Relaxed structures from a DFT study of AlCl2I adsorbed on Al/Sc-terminated Al3Sc(111)

They can include metastable forms and reference structures, such as a clean host or a free molecule. Learned potentials proposed many of the starting structures, and made any amorphous part.

A slab (Al49Cl2ISc16), relaxed in rev-vdW-DF2 with the first 32 atoms held:
68
Lattice="11.5808 0 0 -5.7904 10.0292 0 0 0 25" pbc="T T F"
Sc 0 0 6
Al 2.895 0 6
Sc 5.79 0 6
Al 8.686 0 6
Al -1.448 2.507 6
Al 1.448 2.507 6
Al 4.343 2.507 6
Al 7.238 2.507 6
Sc -2.895 5.015 6
Al 0 5.015 6
Sc 2.895 5.015 6
Al 5.79 5.015 6
Al -4.343 7.522 6
Al -1.448 7.522 6
Al 1.448 7.522 6
Al 4.343 7.522 6
Al 1.448 0.836 8.364
Al 4.343 0.836 8.364
Al 7.238 0.836 8.364
Al 10.133 0.836 8.364
Sc 0 3.343 8.364
Al 2.895 3.343 8.364
Sc 5.79 3.343 8.364
Al 8.686 3.343 8.364
Al -1.448 5.85 8.364
Al 1.448 5.85 8.364
Al 4.343 5.85 8.364
Al 7.238 5.85 8.364
Sc -2.895 8.358 8.364
Al 0 8.358 8.364
Sc 2.895 8.358 8.364
Al 5.79 8.358 8.364
Sc 2.899 1.677 10.7
Al 5.776 1.692 10.742
Sc 8.697 1.664 10.738
Al -1.456 4.207 10.744
Sc -0.009 6.697 10.721
Sc 5.783 6.686 10.703
Al 1.446 9.182 10.741
Al 0.018 1.683 10.76
Al 1.41 4.167 10.773
Al 4.373 4.164 10.772
Al 7.221 4.173 10.814
Al -2.911 6.704 10.806
Al 2.89 6.732 10.774
Al -4.34 9.192 10.797
Al -1.496 9.177 10.771
Al 4.333 9.178 10.772
Al -1.389 2.612 13.045
Sc 5.761 0.004 13.058
Al 7.185 2.489 13.145
Sc 2.896 5.026 13.056
Al 2.797 9.963 13.122
Sc 11.527 0.048 13.175
Al 1.468 2.547 13.203
Al 4.349 2.537 13.235
Al 0.036 4.994 13.193
Al 5.746 5.011 13.219
Al 4.318 7.526 13.236
Al -4.358 7.576 13.23
Al -1.481 7.581 13.218
Al 2.863 0.001 13.25
Sc -2.894 5.017 13.259
Al 1.442 7.543 13.275
Al 8.271 2.888 15.476
I 10.316 1.008 15.824
Cl -2.589 4.966 15.895
Cl 6.969 2.338 17.07

A slab (Al49Cl2ISc16), relaxed in rev-vdW-DF2 with the first 32 atoms held:
68
Lattice="11.5808 0 0 -5.7904 10.0292 0 0 0 25" pbc="T T F"
Sc 0 0 6
Al 2.895 0 6
Sc 5.79 0 6
Al 8.686 0 6
Al -1.448 2.507 6
Al 1.448 2.507 6
Al 4.343 2.507 6
Al 7.238 2.507 6
Sc -2.895 5.015 6
Al 0 5.015 6
Sc 2.895 5.015 6
Al 5.79 5.015 6
Al -4.343 7.522 6
Al -1.448 7.522 6
Al 1.448 7.522 6
Al 4.343 7.522 6
Al 1.448 0.836 8.364
Al 4.343 0.836 8.364
Al 7.238 0.836 8.364
Al 10.133 0.836 8.364
Sc 0 3.343 8.364
Al 2.895 3.343 8.364
Sc 5.79 3.343 8.364
Al 8.686 3.343 8.364
Al -1.448 5.85 8.364
Al 1.448 5.85 8.364
Al 4.343 5.85 8.364
Al 7.238 5.85 8.364
Sc -2.895 8.358 8.364
Al 0 8.358 8.364
Sc 2.895 8.358 8.364
Al 5.79 8.358 8.364
Al -0.015 1.692 10.742
Sc 2.906 1.664 10.739
Sc 8.689 1.677 10.7
Al 4.335 4.207 10.745
Sc -0.007 6.686 10.703
Sc 5.781 6.697 10.721
Al -4.345 9.182 10.741
Al 5.808 1.683 10.76
Al -1.418 4.164 10.771
Al 1.431 4.173 10.815
Al 7.2 4.167 10.773
Al -2.9 6.732 10.775
Al 2.879 6.704 10.806
Al -1.458 9.178 10.772
Al 1.45 9.192 10.797
Al 4.294 9.177 10.771
Al 4.403 2.611 13.044
Sc 11.551 0.003 13.058
Al 1.395 2.487 13.146
Sc -2.894 5.026 13.056
Al -2.994 9.962 13.123
Sc 5.736 0.047 13.176
Al 8.654 0.002 13.25
Al -1.441 2.537 13.234
Al 7.258 2.546 13.203
Al -0.044 5.011 13.217
Al 5.827 4.994 13.193
Al -1.473 7.526 13.236
Al 1.432 7.576 13.229
Al 4.309 7.581 13.218
Sc 2.897 5.016 13.263
Al -4.349 7.543 13.274
Al 2.477 2.88 15.477
I 4.526 1.008 15.826
Cl 3.202 4.958 15.895
Cl 1.179 2.336 17.075

A slab (Al49Cl2ISc16), relaxed in rev-vdW-DF2 with the first 32 atoms held:
68
Lattice="11.5808 0 0 -5.7904 10.0292 0 0 0 25" pbc="T T F"
Sc 0 0 6
Al 2.895 0 6
Sc 5.79 0 6
Al 8.686 0 6
Al -1.448 2.507 6
Al 1.448 2.507 6
Al 4.343 2.507 6
Al 7.238 2.507 6
Sc -2.895 5.015 6
Al 0 5.015 6
Sc 2.895 5.015 6
Al 5.79 5.015 6
Al -4.343 7.522 6
Al -1.448 7.522 6
Al 1.448 7.522 6
Al 4.343 7.522 6
Al 1.448 0.836 8.364
Al 4.343 0.836 8.364
Al 7.238 0.836 8.364
Al 10.133 0.836 8.364
Sc 0 3.343 8.364
Al 2.895 3.343 8.364
Sc 5.79 3.343 8.364
Al 8.686 3.343 8.364
Al -1.448 5.85 8.364
Al 1.448 5.85 8.364
Al 4.343 5.85 8.364
Al 7.238 5.85 8.364
Sc -2.895 8.358 8.364
Al 0 8.358 8.364
Sc 2.895 8.358 8.364
Al 5.79 8.358 8.364
Sc 2.904 1.685 10.703
Sc 8.681 1.685 10.715
Al -2.882 6.694 10.727
Sc -0.019 6.685 10.708
Al -1.466 9.187 10.747
Al 1.473 9.192 10.749
Al 0.007 1.698 10.785
Al 5.791 1.729 10.77
Al -1.41 4.153 10.753
Al 1.439 4.177 10.783
Al 4.354 4.189 10.785
Al 7.209 4.173 10.761
Al 2.883 6.719 10.804
Sc 5.799 6.708 10.759
Al -4.314 9.192 10.792
Al 4.325 9.215 10.757
Sc -2.875 4.987 13.037
Al 2.962 0.008 13.149
Sc 5.801 0.005 13.052
Al 4.323 7.52 13.1
Al -1.426 2.513 13.245
Al 1.42 2.507 13.19
Al 4.398 2.51 13.22
Al -0.031 4.955 13.187
Sc 2.894 5.023 13.224
Al 5.846 4.958 13.207
Al -4.249 7.456 13.199
Al -1.497 7.536 13.212
Al 1.311 7.522 13.154
Sc -5.774 10.012 13.167
Al 2.882 9.997 13.195
Al 7.237 2.504 13.268
Al 2.795 7.084 15.264
I 6.473 8.633 15.623
Cl 2.943 4.953 15.907
Cl 2.673 8.377 16.933

A slab (Al49Cl2ISc16), relaxed in rev-vdW-DF2 with the first 32 atoms held:
68
Lattice="11.5808 0 0 -5.7904 10.0292 0 0 0 25" pbc="T T F"
Sc 0 0 6
Al 2.895 0 6
Sc 5.79 0 6
Al 8.686 0 6
Al -1.448 2.507 6
Al 1.448 2.507 6
Al 4.343 2.507 6
Al 7.238 2.507 6
Sc -2.895 5.015 6
Al 0 5.015 6
Sc 2.895 5.015 6
Al 5.79 5.015 6
Al -4.343 7.522 6
Al -1.448 7.522 6
Al 1.448 7.522 6
Al 4.343 7.522 6
Al 1.448 0.836 8.364
Al 4.343 0.836 8.364
Al 7.238 0.836 8.364
Al 10.133 0.836 8.364
Sc 0 3.343 8.364
Al 2.895 3.343 8.364
Sc 5.79 3.343 8.364
Al 8.686 3.343 8.364
Al -1.448 5.85 8.364
Al 1.448 5.85 8.364
Al 4.343 5.85 8.364
Al 7.238 5.85 8.364
Sc -2.895 8.358 8.364
Al 0 8.358 8.364
Sc 2.895 8.358 8.364
Al 5.79 8.358 8.364
Sc 2.906 1.663 10.682
Sc 8.665 1.659 10.684
Sc -0.004 6.712 10.665
Sc 5.785 6.691 10.715
Al -0.003 1.683 10.754
Al 5.785 1.73 10.784
Al -1.465 4.174 10.75
Al 1.454 4.171 10.753
Al 4.355 4.185 10.836
Al 7.214 4.182 10.847
Al -2.91 6.703 10.827
Al 2.904 6.7 10.82
Al -4.335 9.175 10.801
Al -1.489 9.177 10.771
Al 1.477 9.178 10.764
Al 4.324 9.172 10.801
Al -0.009 5.061 12.899
Al 1.472 2.488 13.021
Al 10.11 2.501 13.009
Sc 5.787 0.014 13.061
Sc -0.002 0.038 13.237
Al 4.372 2.515 13.235
Al 7.205 2.505 13.248
Al -1.449 7.588 13.205
Al 1.45 7.591 13.193
Al -2.877 9.995 13.201
Al 2.862 9.994 13.202
Al 5.779 5.003 13.288
Al -4.328 7.54 13.27
Al 4.325 7.529 13.28
Sc -2.819 4.992 13.376
Sc 2.814 4.99 13.361
Al 0.014 3.697 15.112
Cl -1.843 4.705 15.954
Cl 1.849 4.716 15.969
I -0.022 1.236 16.174
